Relaxed point defects in CuSeSr2O3Sc (P4/nmm)

Each is one defect in a periodic cell, named by the atoms that it adds and removes. Nearby atoms may have rearranged, and its site needn't be the most stable one. Unless it was free, the lattice is the bulk crystal's, which may come from another functional.

Cu in place of one Sr atom (Cu17O48Sc16Se16Sr31, charge -1), relaxed in r2SCAN:
128
Lattice="8.1406 8.1406 0 -8.1406 8.1406 0 0 0 15.7146" pbc="T T T"
Cu -0.978 0.984 0.002
Cu -1.011 5.034 -0.001
Cu 3.069 5.039 -0.001
Cu -5.067 5.074 0.009
Cu 1.005 7.14 -0.001
Cu 5.067 7.153 -0.001
Cu -1.028 9.148 0.012
Cu 3.081 9.12 0.001
Cu -1.001 13.198 -0.001
Se 1.039 1.044 1.517
Se -3.037 5.109 1.496
Se 1.024 5.091 1.487
Se 5.104 5.104 1.49
Se -3.066 9.176 1.494
Se 1.034 9.18 1.468
Se 5.098 9.176 1.485
Se 1.023 13.25 1.49
Sr 3.054 3.06 2.95
Sr -1.017 7.133 2.942
Sr 3.06 7.14 2.94
Sr -1.009 11.212 2.949
Sr 3.061 11.204 2.948
Sr -0.998 3.068 2.969
Sr -5.081 7.147 2.972
Sr -0.989 15.288 2.957
O -0.996 1.039 4.442
O -5.082 5.097 4.426
O 3.066 5.102 4.448
O -1.01 9.173 4.412
O -3.044 3.057 4.479
O -7.103 7.143 4.511
O -3.048 7.136 4.549
O 1.021 7.14 4.451
O 5.102 7.149 4.486
O -3.045 11.218 4.512
O 1.023 11.205 4.532
O 1.04 3.064 4.611
O -1.008 5.102 4.58
O -5.083 9.188 4.645
O 3.062 9.167 4.588
O -0.997 13.248 4.572
Sc -3.054 5.089 4.827
Sc 1.026 5.121 4.847
Sc 5.117 5.135 4.799
Sc 1.016 9.165 4.817
Sc 5.111 9.174 4.831
Sc 1.039 13.246 4.841
Sc 1.013 1.022 4.896
Sc -3.025 9.169 4.852
Sr 3.208 3.277 6.385
Sr 3.042 7.102 6.523
Sr -0.984 7.204 6.534
Sr -0.986 11.119 6.525
Sr 3.066 11.271 6.529
Sr -1.059 2.978 6.569
Sr -5.086 7.023 6.559
Sr 7.109 7.181 6.602
O -3.229 5.017 6.788
O 4.938 5.102 6.784
O 1.191 5.249 6.815
O 0.855 9.117 6.797
O -2.797 9.231 6.814
O 5.247 9.184 6.816
O 1.206 13.246 6.819
O 0.707 0.863 6.885
Cu -6.422 9.829 8.156
O -5.13 11 8.819
O -1.105 3.413 8.882
O -1.065 7.018 8.935
O -4.751 7.082 8.887
O 3.053 7.332 8.911
O 2.993 10.993 8.92
O -0.945 11.306 8.92
O -1.179 14.86 8.899
Sr -3.03 5.122 9.211
Sr 0.887 5.086 9.207
Sr -3.097 9.073 9.201
Sr 4.963 9.147 9.233
Sr 1.057 9.163 9.221
Sr -3.009 13.194 9.224
Sr 0.9 13.193 9.224
Sc -1.013 3.016 10.813
Sc -5.127 7.134 10.821
Sc -5.175 11.098 10.828
Sc -1.014 15.252 10.821
Sc -1.047 7.095 10.928
Sc 3.034 7.104 10.883
Sc -1.043 11.182 10.904
Sc 3.036 11.176 10.903
O 3.022 5.041 11.06
O -3.102 11.168 11.124
O 1 7.107 11.219
O 5.064 7.078 11.218
O -1.034 9.143 11.19
O 7.014 9.13 11.177
O 5.075 11.176 11.195
O 3.04 13.213 11.159
O 0.995 15.154 11.219
O 0.987 3.084 11.287
O -1.033 5.067 11.301
O -3.073 7.107 11.29
O -5.058 9.127 11.315
O 3.036 9.138 11.302
O 0.998 11.171 11.25
O -1.055 13.2 11.313
Sr 0.968 0.971 12.618
Sr 5.051 5.058 12.732
Sr -3.075 5.065 12.753
Sr 0.997 5.058 12.765
Sr -3.079 9.134 12.772
Sr 0.999 9.136 12.778
Sr 5.084 9.13 12.761
Sr 1.002 13.217 12.769
Se -5.111 11.168 14.249
Se -1.036 3.014 14.267
Se -5.119 7.1 14.272
Se -1.034 7.104 14.283
Se 3.036 7.08 14.256
Se 7.102 7.102 14.271
Se -1.049 11.168 14.258
Se 3.038 11.177 14.268
Cu 0.992 3.047 15.702
Cu -3.067 3.088 15.713
Cu -3.091 7.148 15.708
Cu -7.146 7.173 15.71
Cu -5.106 9.128 15.712
Cu -3.09 11.222 15.707
Cu 0.997 11.24 15.712

Cu in place of one Sc atom (Cu17O48Sc15Se16Sr32, charge -2), relaxed in r2SCAN:
128
Lattice="8.1406 8.1406 0 -8.1406 8.1406 0 0 0 15.7146" pbc="T T T"
Cu -5.075 5.107 0.005
Cu -1.023 5.068 0.004
Cu 3.066 5.07 0.004
Cu -1.029 9.159 0.004
Cu 3.072 9.155 0.007
Cu -1.025 13.244 0.006
Se 1.017 1.017 1.373
Se 1.021 5.077 1.437
Se -3.061 9.158 1.444
Se 1.02 9.156 1.43
Se 5.103 9.159 1.446
Se 1.02 13.24 1.437
Se -3.05 5.087 1.456
Se -3.05 13.229 1.458
Sr -1.028 7.113 2.941
Sr 3.065 7.114 2.944
Sr -1.025 11.204 2.943
Sr 3.065 11.205 2.944
Sr -0.947 2.979 3.033
Sr 2.98 2.979 3.033
Sr -5.159 7.197 3.036
Sr -0.942 15.336 3.036
O 1.018 7.14 4.444
O -0.999 9.159 4.443
O 3.037 9.157 4.444
O 1.019 11.178 4.442
O -1.019 5.105 4.481
O 3.056 5.107 4.479
O -3.031 7.121 4.483
O 5.071 7.12 4.486
O -3.034 11.196 4.476
O 5.07 11.196 4.485
O -1.019 13.21 4.489
O 3.057 13.213 4.482
O 1.018 3.127 4.559
O -5.012 9.158 4.57
O 7.049 9.158 4.57
O 1.018 15.192 4.565
Cu 1.02 1.032 4.825
Sc -3.052 5.088 4.845
Sc 1.019 5.109 4.836
Sc -3.03 9.16 4.837
Sc 1.019 9.159 4.814
Sc 5.066 9.159 4.842
Sc -3.052 13.227 4.845
Sc 1.019 13.208 4.84
Sr -0.843 2.889 6.461
Sr 2.894 2.894 6.458
Sr -1.042 7.098 6.497
Sr 3.08 7.104 6.496
Sr -5.262 7.303 6.459
Sr 7.301 7.305 6.46
Sr -1.044 11.217 6.496
Sr 3.076 11.217 6.495
O -3.052 5.089 6.817
O 5.066 5.071 6.817
O 1.02 5.152 6.826
O -2.967 9.161 6.828
O 1.013 9.162 6.801
O 5.016 9.152 6.832
O 1.031 13.149 6.829
O 1.012 1.016 6.969
O -1.008 3.042 8.92
O -5.101 7.142 8.92
O -1.01 7.12 8.912
O 3.049 7.122 8.912
O -5.099 11.171 8.921
O -1.016 11.196 8.913
O 3.059 11.192 8.913
O -1.007 15.266 8.919
Sr -3.048 5.091 9.178
Sr 1.019 5.081 9.201
Sr 5.09 5.091 9.178
Sr -3.057 9.152 9.203
Sr 1.018 9.158 9.19
Sr 5.095 9.157 9.203
Sr 1.015 13.233 9.202
Sr 1.022 1.021 9.283
Sc -1.016 3.052 10.896
Sc -5.086 7.124 10.896
Sc -1.016 7.122 10.888
Sc 3.054 7.122 10.889
Sc -5.087 11.192 10.897
Sc -1.015 11.193 10.89
Sc 3.054 11.193 10.89
Sc -1.017 15.262 10.894
O 1.018 3.056 11.237
O -1.013 5.089 11.212
O 3.051 5.089 11.21
O -3.049 7.124 11.212
O 1.019 7.126 11.218
O 5.087 7.125 11.212
O -5.083 9.158 11.24
O -1.012 9.158 11.215
O 3.051 9.157 11.215
O 7.119 9.157 11.235
O -3.049 11.189 11.208
O 1.02 11.189 11.217
O 5.087 11.191 11.211
O -1.013 13.226 11.214
O 3.052 13.227 11.207
O 1.019 15.259 11.235
Sr 1.018 1.017 12.786
Sr -3.053 5.086 12.758
Sr 1.019 5.091 12.77
Sr -3.048 9.158 12.769
Sr 1.019 9.158 12.773
Sr 5.085 9.159 12.769
Sr -3.052 13.226 12.757
Sr 1.019 13.223 12.769
Se -1.025 3.057 14.202
Se -5.081 7.117 14.202
Se -1.021 7.123 14.226
Se 3.057 7.125 14.224
Se 7.115 7.118 14.205
Se -5.079 11.197 14.205
Se -1.019 11.192 14.224
Se 3.057 11.193 14.228
Cu -3.031 3.06 15.709
Cu 1.016 3.06 15.675
Cu -3.074 7.115 15.709
Cu 1.019 7.111 15.701
Cu 5.107 7.115 15.709
Cu -5.075 9.155 15.7
Cu 7.113 9.159 15.699
Cu -3.07 11.203 15.71
Cu 1.016 11.202 15.702
Cu 1.018 15.255 15.676

Cu in place of one Sc atom (Cu17O48Sc15Se16Sr32, charge -1, atomic moments summing to 1 μB), loosely relaxed in r2SCAN:
128
Lattice="8.1406 8.1406 0 -8.1406 8.1406 0 0 0 15.7146" pbc="T T T"
Cu -5.085 5.107 0.008
Cu -1.013 5.068 0.008
Cu 3.056 5.065 0.005
Cu -5.06 9.152 0.002
Cu -1.014 9.16 0.012
Cu 3.057 9.153 0.01
Cu 7.096 9.158 0.004
Cu -1.015 13.246 0.008
Se -7.122 9.157 1.397
Se -3.05 5.089 1.459
Se 1.021 5.086 1.464
Se 5.091 5.092 1.46
Se -3.052 9.159 1.471
Se 1.022 9.159 1.473
Se 5.09 9.161 1.474
Se 1.02 13.231 1.467
Sr -1.016 7.122 2.947
Sr 3.054 7.123 2.949
Sr -1.016 11.196 2.948
Sr 3.055 11.195 2.948
Sr -0.982 3.02 2.97
Sr 3.018 3.019 2.968
Sr -5.122 7.157 2.97
Sr -0.982 15.296 2.972
O -0.976 1.018 4.54
O 1.019 3.013 4.541
O -1.012 5.091 4.467
O 3.048 5.09 4.458
O -3.049 7.129 4.464
O 1.018 7.117 4.516
O 5.086 7.127 4.47
O -7.122 7.164 4.541
O -5.126 9.159 4.547
O -1.023 9.159 4.514
O 3.061 9.158 4.524
O -3.05 11.188 4.46
O 1.019 11.201 4.513
O 5.087 11.189 4.466
O -1.013 13.226 4.475
O 3.049 13.227 4.462
Cu 1.02 1.02 4.641
Sc -3.052 5.089 4.83
Sc 1.019 5.068 4.819
Sc 5.086 5.086 4.831
Sc -3.072 9.159 4.817
Sc 1.018 9.159 4.845
Sc 5.111 9.159 4.821
Sc 1.019 13.25 4.821
Sr -0.851 2.888 6.487
Sr 2.898 2.902 6.485
Sr -1.05 7.099 6.492
Sr 3.084 7.09 6.492
Sr -5.252 7.287 6.486
Sr 7.296 7.298 6.488
Sr -1.05 11.213 6.492
Sr 3.082 11.226 6.492
O -3.055 5.093 6.797
O 1.025 5.057 6.8
O 5.061 5.072 6.798
O -3.066 9.162 6.801
O 1.009 9.165 6.819
O 5.123 9.156 6.803
O 1.033 13.255 6.802
O 1.01 1.014 6.947
O -1.008 3.055 8.926
O -5.09 7.147 8.926
O -1.018 7.108 8.9
O 3.058 7.125 8.9
O -5.102 11.167 8.927
O -1.019 11.212 8.9
O 3.066 11.19 8.901
O -1.014 15.25 8.925
Sr -3.048 5.086 9.174
Sr 1.017 5.066 9.202
Sr -3.08 9.156 9.203
Sr 1.02 9.156 9.207
Sr 5.112 9.161 9.202
Sr -3.048 13.228 9.175
Sr 1.013 13.251 9.202
Sr -7.116 9.16 9.285
Sc -1.018 3.054 10.904
Sc -5.084 7.121 10.904
Sc -1.017 7.122 10.88
Sc 3.055 7.122 10.88
Sc -5.085 11.194 10.905
Sc -1.017 11.194 10.88
Sc 3.056 11.193 10.88
Sc -1.018 15.26 10.903
O 1.018 3.056 11.239
O -1.014 5.091 11.219
O 3.051 5.091 11.212
O -3.047 7.125 11.217
O 1.019 7.125 11.211
O 5.085 7.124 11.217
O -5.083 9.158 11.245
O -1.013 9.158 11.206
O 3.053 9.158 11.211
O 7.12 9.157 11.233
O -3.048 11.19 11.214
O 1.02 11.191 11.208
O 5.086 11.191 11.218
O -1.014 13.224 11.223
O 3.053 13.224 11.212
O 1.019 15.259 11.236
Sr 1.017 1.016 12.792
Sr -3.051 5.087 12.763
Sr 1.019 5.094 12.769
Sr 5.088 5.087 12.762
Sr -3.044 9.157 12.769
Sr 1.019 9.158 12.763
Sr 5.082 9.158 12.769
Sr 1.02 13.22 12.769
Se -1.02 3.051 14.227
Se -5.084 7.119 14.227
Se -1.018 7.125 14.249
Se 3.056 7.124 14.247
Se 7.122 7.123 14.228
Se -5.085 11.191 14.228
Se -1.02 11.191 14.248
Se 3.053 11.191 14.251
Cu -3.031 3.054 15.711
Cu 1.016 3.072 15.694
Cu -3.073 7.127 15.711
Cu 1.022 7.125 15.704
Cu 5.108 7.127 15.711
Cu -3.073 11.197 15.712
Cu 1.013 11.194 15.705
Cu 1.02 15.241 15.696

Sc in place of one O atom (Cu16O47Sc17Se16Sr32, charge +1), relaxed in r2SCAN:
128
Lattice="8.1406 8.1406 0 -8.1406 8.1406 0 0 0 15.7146" pbc="T T T"
Cu -0.974 5.077 0.006
Cu -1.024 9.161 0.002
Cu -0.976 13.237 0.007
Se -3.09 9.158 1.438
Se 1.066 9.158 1.409
Se 0.997 1.017 1.517
Se -3.042 5.099 1.457
Se 1.067 5.084 1.469
Se 5.185 9.161 1.487
Se -3.043 13.219 1.456
Se 1.067 13.235 1.467
Sr -0.966 3.149 2.86
Sr -1.001 7.163 2.874
Sr 3.142 7.159 2.911
Sr -1 11.154 2.874
Sr 3.141 11.159 2.911
Sr -0.966 15.168 2.861
Sr -5.135 7.172 2.977
Sr -5.135 11.144 2.976
O -0.984 5.185 4.411
O -3.07 7.144 4.421
O 1.087 7.161 4.359
O -3.069 11.173 4.422
O 1.087 11.156 4.358
O -0.984 13.132 4.411
O -2.903 3.037 4.497
O 0.938 3.059 4.529
O -5.051 5.074 4.494
O 3.09 5.101 4.491
O 5.238 7.14 4.497
O -0.984 9.158 4.468
O 3.127 9.158 4.495
O 0.939 15.257 4.529
Sc 1.07 5.168 4.737
O -5.11 9.159 4.708
Sc 1.068 9.158 4.743
Sc 1.07 13.149 4.739
Sc -3.027 5.121 4.76
Sc -3.029 9.159 4.803
Sc -3.028 13.197 4.759
Sc 5.129 9.159 4.983
Sc -7.12 9.158 5.129
O -0.998 1.017 5.512
Sr -0.933 3.575 6.376
Sr -0.933 14.741 6.378
Sr -4.93 7.037 6.509
Sr -0.977 7.221 6.492
Sr 2.996 7.186 6.539
Sr -0.977 11.095 6.492
Sr 2.996 11.129 6.54
Sr -4.932 11.283 6.508
O 0.961 5.328 6.741
O 0.959 12.986 6.743
O -2.964 5.217 6.764
O -2.882 9.156 6.777
O 1.086 9.161 6.753
O -2.969 13.105 6.763
O 4.778 9.16 6.936
Sc 7.09 9.158 7.574
O -1.526 2.694 8.769
O 6.613 7.482 8.768
O -4.842 7.088 8.932
O -0.938 7.275 8.911
O -0.939 11.039 8.91
O -4.844 11.228 8.932
O 2.956 7.044 8.984
O 2.954 11.272 8.984
Sr -3.12 5.041 9.198
Sr 5.019 5.135 9.197
Sr 1.12 5.166 9.193
Sr -6.576 9.158 9.19
Sr -2.897 9.158 9.19
Sr 0.913 9.157 9.216
Sr 1.12 13.151 9.194
Sr 4.66 9.159 9.349
Sc -1.073 2.943 10.719
Sc 7.067 7.232 10.718
Sc -5.017 7.112 10.916
Sc -1.013 7.094 10.885
Sc -5.017 11.204 10.915
Sc -1.013 11.221 10.884
O 1.012 2.999 10.991
O -1.028 5.003 10.962
Sc 2.997 7.1 11.002
O -7.13 7.175 10.991
Sc 2.997 11.216 11.002
O -1.03 13.312 10.961
O -5.001 9.157 11.212
O -1.005 9.158 11.222
O 2.942 9.158 11.23
O -5.101 5.103 11.265
O 3.04 5.072 11.264
O -3.009 7.077 11.3
O 0.981 7.058 11.315
O 5.049 7.157 11.256
O 7.088 9.158 11.34
O -3.009 11.238 11.301
O 5.05 11.159 11.256
O 0.981 11.257 11.314
Sr 1.003 1.017 12.696
Sr 0.968 5.005 12.732
Sr 0.967 13.31 12.733
Sr -3.024 5.043 12.774
Sr 5.117 5.132 12.774
Sr -3.012 9.157 12.791
Sr 0.969 9.158 12.819
Sr 5.094 9.158 12.829
Se 3.037 3.039 14.209
Se -5.105 7.133 14.207
Se 3.043 7.107 14.248
Se -1.023 11.224 14.248
Se -1.001 3.054 14.258
Se -1.028 7.093 14.25
Se 3.047 11.208 14.252
Se -1.001 15.264 14.26
Cu -0.954 1.019 15.705
Cu 1.05 3.021 15.705
Cu 3.075 5.044 15.707
Cu -5.066 5.132 15.708
Cu -3.078 7.125 15.698
Cu 0.997 7.091 15.701
Cu 5.069 7.129 15.7
Cu -7.09 7.154 15.705
Cu -5.147 9.157 15.707
Cu 3.135 9.157 15.711
Cu -3.07 11.193 15.695
Cu 0.999 11.223 15.701
Cu 5.075 11.188 15.701

Sc in place of one O atom (Cu16O47Sc17Se16Sr32, charge +3), loosely relaxed in r2SCAN:
128
Lattice="8.1406 8.1406 0 -8.1406 8.1406 0 0 0 15.7146" pbc="T T T"
Cu -3.107 3.129 -0.001
Cu -7.124 7.141 0.005
Cu -3.048 7.144 0.006
Cu 3.057 9.262 0.008
Cu 3.054 13.215 0.028
Se 0.857 5.277 1.227
Se 5.26 5.3 1.232
Sr 3.073 3.517 1.494
Se -3.07 5.122 1.532
Se 1.016 9.224 1.491
Se 5.097 9.232 1.495
Se 1.041 13.261 1.532
Se -6.979 9.221 1.658
Se -3.187 9.202 1.658
Sr -1.011 3.019 2.94
Sr -1.013 7.097 2.945
Sr 3.056 7.133 2.861
Sr -1.021 11.16 2.934
Sr 3.054 11.192 2.948
Sr -1.016 15.241 2.947
Sr -5.088 7.011 2.982
O 3.051 4.717 4.021
Sc -5.098 10.753 3.988
O -0.996 9.113 4.418
O 7.101 9.111 4.422
O 1.111 7.049 4.464
O 4.996 7.048 4.468
O 3.053 9.155 4.479
O 0.984 11.148 4.487
O 5.123 11.148 4.491
O 3.054 13.157 4.515
O -0.944 5.006 4.578
O -3.099 7.073 4.595
O -1.09 13.143 4.577
O 1.064 15.211 4.595
O 1.181 2.901 4.695
O -3.224 11.04 4.674
Sc 5.03 5.049 4.797
Sc 1.077 5.052 4.801
Sc 1.042 9.118 4.785
Sc 5.063 9.118 4.786
Sc -3.031 5.015 4.86
Sc 0.997 13.154 4.859
Sc 0.854 0.862 5.075
Sc -2.892 9.007 5.067
Sr 3.053 11.163 6.523
Sr -1.149 2.928 6.598
Sr -5.088 6.794 6.589
Sr -0.837 7.088 6.61
Sr 6.939 7.085 6.613
Sr 3.054 7.208 6.59
Sr -0.885 11.073 6.598
Sr 3.054 3.343 6.84
O -3.183 4.946 6.827
O 1.327 5.169 6.768
O 4.786 5.16 6.765
O 0.975 9.09 6.78
O 5.128 9.093 6.78
O 1.147 13.083 6.827
O -2.498 9.044 6.948
O 0.458 0.891 6.953
O -0.947 3.301 8.937
O -0.912 6.833 8.948
O -5.086 7.33 8.892
O 3.054 10.962 8.897
O -1.084 11.447 8.937
O -1.127 14.975 8.95
O 3.06 7.264 8.97
O -5.089 11.013 9.039
Sr -2.916 5.062 9.24
Sr 1.127 9.132 9.243
Sr 4.982 9.131 9.243
Sr 0.88 13.204 9.239
Sr 0.97 5.11 9.273
Sr -7.058 9.148 9.257
Sr -3.119 9.147 9.254
Sr -3.004 13.253 9.273
Sc -0.995 3.072 10.904
Sc -5.088 7.121 10.854
Sc -0.997 7.1 10.905
Sc -1.039 11.214 10.904
Sc 3.053 11.196 10.853
Sc -1.038 15.241 10.907
Sc 3.055 7.13 10.954
Sc -5.088 11.183 11.009
O -1.01 1.017 11.087
O -5.087 5.093 11.123
O -1.024 9.158 11.085
O -3.044 3.072 11.171
O 3.054 5.089 11.219
O -3.047 7.113 11.159
O 1.01 11.212 11.171
O 1.012 15.254 11.16
O 1.021 3.052 11.302
O 1.02 7.13 11.258
O 5.087 7.129 11.266
O -5.088 9.137 11.335
O 3.053 9.179 11.259
O -3.055 11.192 11.3
O -1.008 5.089 11.355
O -1.026 13.229 11.356
Sr -3.072 5.097 12.74
Sr -7.138 9.11 12.73
Sr -3.038 9.106 12.723
Sr 0.995 9.211 12.722
Sr 5.111 9.211 12.722
Sr 1.037 13.238 12.74
Sr 0.996 5.107 12.817
Sr -3.029 13.248 12.819
Se 3.051 7.375 14.06
Se -1.081 3.046 14.234
Se -5.087 7.071 14.25
Se -1.065 7.16 14.249
Se -0.962 11.183 14.241
Se 3.052 11.242 14.233
Se 3.056 3.114 14.336
Se -0.967 15.303 14.254
Cu -2.908 10.644 15.447
Cu 0.859 2.554 15.464
Cu 3.072 5.626 15.524
Cu -1.223 5.076 15.631
Cu 1.069 7.349 15.601
Cu 5.041 7.37 15.6
Cu -0.806 13.216 15.631
Cu -5.091 8.936 15.702
Cu -0.909 9.112 15.703
Cu 7.024 9.119 15.7
Cu 1.07 11.261 15.712

Sc in place of one O atom (Cu16O47Sc17Se16Sr32, charge +5), loosely relaxed in r2SCAN:
128
Lattice="8.1406 8.1406 0 -8.1406 8.1406 0 0 0 15.7146" pbc="T T T"
Cu -0.922 1.018 0.004
Cu 1.043 2.953 0
Cu -7.098 7.223 0.001
Cu -1.072 9.156 -0.001
Se -3.036 5.097 1.445
Se 1.082 5.123 1.417
Se 1.055 9.158 1.391
Se -3.039 13.22 1.444
Se 1.083 13.192 1.414
Se -3.115 9.155 1.495
Se 5.2 9.159 1.527
Se -7.099 9.158 1.672
Sr -0.971 3.249 2.716
Sr -0.971 15.066 2.715
Sr 3.102 3.167 2.82
Sr -5.04 7.007 2.821
Sr 3.114 7.174 2.847
Sr 3.114 11.144 2.846
Sr -1.01 7.189 2.871
Sr -1.009 11.127 2.869
O 0.967 3.055 4.438
O -0.962 5.222 4.428
O 3.129 5.181 4.438
O 1.108 7.172 4.393
O 1.107 11.144 4.391
O -0.962 13.095 4.427
O 3.129 13.134 4.439
O 0.966 15.261 4.437
O -2.699 2.97 4.533
O -3.14 7.143 4.474
O 5.442 7.207 4.532
O -1.01 9.159 4.47
O -3.141 11.172 4.474
O 3.163 9.159 4.556
Sc -3 5.097 4.738
Sc 1.099 5.185 4.674
Sc -7.055 9.158 4.67
Sc 1.099 13.132 4.673
Sc -3 13.219 4.736
Sc 1.029 9.158 4.763
Sc -3.052 9.158 4.886
Sc 5.075 9.159 4.909
O -5.195 9.157 5.22
O -0.352 1.018 6.141
Sr -0.867 3.594 6.332
Sr -0.867 14.723 6.332
Sr 3.188 3.269 6.471
Sr -4.953 6.907 6.472
Sr -1.003 7.233 6.506
Sr -1.008 11.083 6.506
Sr 2.92 7.167 6.562
Sr 2.921 11.151 6.562
O 1.103 5.15 6.708
O 1.1 13.163 6.707
O -2.957 5.15 6.752
O -2.693 9.155 6.821
O 1.073 9.162 6.757
O -2.958 13.169 6.751
O 4.896 9.158 6.968
Sc 6.728 9.159 7.754
O -0.978 2.693 8.717
O 7.16 7.484 8.718
O -0.934 7.113 8.911
O -5.062 7.196 8.888
O -5.062 11.122 8.888
O -0.931 11.205 8.911
O 2.866 7.161 8.99
O 2.863 11.154 8.99
Sr 5.019 5.021 9.241
Sr -3.124 5.151 9.241
Sr 1.049 5.226 9.219
Sr -3.001 9.161 9.202
Sr 0.871 9.157 9.212
Sr 1.05 13.095 9.219
Sr -6.795 9.158 9.353
Sr 4.462 9.16 9.463
Sc -1.049 2.967 10.782
Sc 7.091 7.21 10.783
Sc 3.054 3.061 10.908
Sc -5.087 7.115 10.908
Sc -1.039 7.099 10.897
Sc -1.041 11.218 10.897
O -1.069 5.002 11.035
Sc 2.948 7.09 11.019
Sc 2.949 11.227 11.019
O -1.069 13.315 11.034
O 0.984 2.997 11.099
O -7.157 7.179 11.099
O 5.041 7.177 11.09
O 5.041 11.14 11.089
O 3.02 5.071 11.212
O -3.067 7.084 11.19
O -5.094 9.158 11.208
O -1.044 9.159 11.153
O -3.067 11.232 11.194
O 3.02 13.246 11.211
O 0.95 7.051 11.327
O 2.921 9.159 11.295
O 7.09 9.159 11.323
O 0.949 11.266 11.326
Sr 0.983 1.018 12.799
Sr 0.949 5.014 12.778
Sr -3.048 5.055 12.756
Sr 5.093 5.122 12.757
Sr -3.064 9.157 12.755
Sr 0.932 9.158 12.823
Sr 5.086 9.158 12.831
Sr 0.948 13.302 12.779
Se 3.025 3.039 14.245
Se -5.116 7.134 14.245
Se -1.068 7.116 14.215
Se 3.043 7.129 14.214
Se -1.068 11.197 14.215
Se 3.043 11.188 14.211
Se -1.027 3.055 14.322
Se 7.115 7.123 14.322
Cu -5.026 5.069 15.633
Cu 3.112 5.108 15.634
Cu 0.967 7.129 15.63
Cu 0.969 11.185 15.63
Cu -0.988 5.153 15.71
Cu 5.011 7.145 15.706
Cu -3.056 7.152 15.674
Cu -5.088 9.158 15.691
Cu 3.145 9.16 15.709
Cu -3.057 11.158 15.675
Cu 5.009 11.17 15.707
Cu -0.991 13.164 15.709

Sc in place of one O atom (Cu16O47Sc17Se16Sr32, charge -1, atomic moments summing to 1.1 μB), relaxed in r2SCAN:
128
Lattice="8.1406 8.1406 0 -8.1406 8.1406 0 0 0 15.7146" pbc="T T T"
Cu -0.961 1.023 -0.001
Cu -0.995 5.075 0.018
Cu -1.031 9.185 0.001
Cu -0.996 13.259 0.021
Se -3.091 9.157 1.437
Se 1.038 9.154 1.407
Se 5.143 9.156 1.437
Se -3.066 5.095 1.467
Se 1.055 5.075 1.48
Se 5.075 5.076 1.469
Se -7.121 9.154 1.479
Se 1.055 13.236 1.481
Sr -1.002 3.104 2.856
Sr -1.026 7.147 2.868
Sr 3.134 7.155 2.916
Sr -1.025 11.166 2.871
Sr 3.134 11.156 2.915
Sr -1.001 15.21 2.86
Sr 2.97 3 2.987
Sr -5.172 7.172 2.986
O 1.057 7.148 4.343
O 1.056 11.163 4.345
O -1.014 5.182 4.402
O -3.099 7.148 4.396
O 3.102 9.155 4.364
O -3.097 11.164 4.402
O -1.014 13.132 4.403
O -5.08 5.083 4.523
O 3.062 5.086 4.526
O -1.023 9.155 4.458
O -2.928 3.041 4.55
O 0.891 3.06 4.553
O 5.211 7.131 4.552
O -5.176 9.157 4.645
O 0.893 15.252 4.559
Sc 1.03 5.152 4.75
Sc 1.048 9.156 4.691
Sc -3.046 5.124 4.766
Sc -3.08 9.155 4.78
Sc -3.045 13.19 4.769
Sc 1.029 13.161 4.75
Sc 5.137 9.157 5.037
Sc 0.879 1.017 5.054
O 7.095 9.154 5.927
Sr -0.983 3.548 6.435
Sr -0.98 14.763 6.441
Sr -4.927 7.088 6.523
Sr -0.994 7.207 6.482
Sr 2.921 7.199 6.504
Sr -0.994 11.104 6.483
Sr 2.919 11.12 6.504
Sr -4.928 11.229 6.522
O 0.891 5.358 6.74
O 1.043 9.155 6.701
O 0.892 12.95 6.741
O -2.92 5.291 6.753
O -3.022 9.148 6.768
O 4.36 9.161 6.849
O -2.918 13.023 6.756
Sc -0.825 1.015 7.934
O -1.786 2.71 8.695
O 6.336 7.475 8.69
O -0.947 7.367 8.887
O -0.951 10.922 8.881
O -4.797 6.995 8.972
O 2.925 7.001 8.972
O -4.799 11.319 8.966
O 2.937 11.325 8.972
Sr -3.105 4.955 9.184
Sr 1.207 5.062 9.176
Sr 5.032 5.225 9.185
Sr 0.905 9.15 9.179
Sr -6.335 9.156 9.243
Sr -2.829 9.153 9.196
Sr 4.544 9.163 9.204
Sr 1.219 13.268 9.175
Sc -0.987 2.851 10.602
Sc 7.156 7.328 10.59
O -0.953 4.961 10.843
Sc -0.97 7.067 10.842
Sc -0.97 11.249 10.83
O -0.952 13.357 10.82
Sc -4.938 7.093 10.97
Sc 3.017 7.103 10.986
Sc -4.939 11.226 10.962
Sc 3.016 11.218 10.986
O 1.102 2.974 11.084
O -7.037 7.203 11.087
O 5.075 7.167 11.223
O -4.851 9.16 11.245
O -0.973 9.158 11.218
O 2.926 9.16 11.195
O 5.076 11.15 11.226
O -5.059 5.091 11.309
O 3.08 5.087 11.302
O -2.933 7.039 11.348
O 0.999 7.05 11.332
O -2.932 11.283 11.342
O 0.998 11.271 11.328
O 7.107 9.158 11.462
Sr -2.957 4.99 12.749
Sr 0.99 4.98 12.711
Sr 5.183 5.19 12.743
Sr -7.091 9.159 12.721
Sr 0.988 13.341 12.708
Sr -2.93 9.163 12.805
Sr 0.979 9.162 12.798
Sr 5.11 9.158 12.784
Se -5.049 7.123 14.205
Se 3.054 7.113 14.228
Se -5.046 11.202 14.205
Se 3.056 11.212 14.23
Se -0.975 3.061 14.283
Se -0.992 7.09 14.268
Se -0.988 11.247 14.259
Se -0.978 15.263 14.283
Cu 1.093 3.022 15.705
Cu -5.082 5.122 15.705
Cu 3.062 5.069 15.703
Cu -7.052 7.141 15.706
Cu -3.05 7.119 15.693
Cu 1.043 7.073 15.705
Cu 5.07 7.108 15.698
Cu -5.158 9.165 15.703
Cu 3.128 9.163 15.711
Cu -3.044 11.193 15.691
Cu 1.041 11.23 15.706
Cu 5.078 11.194 15.692
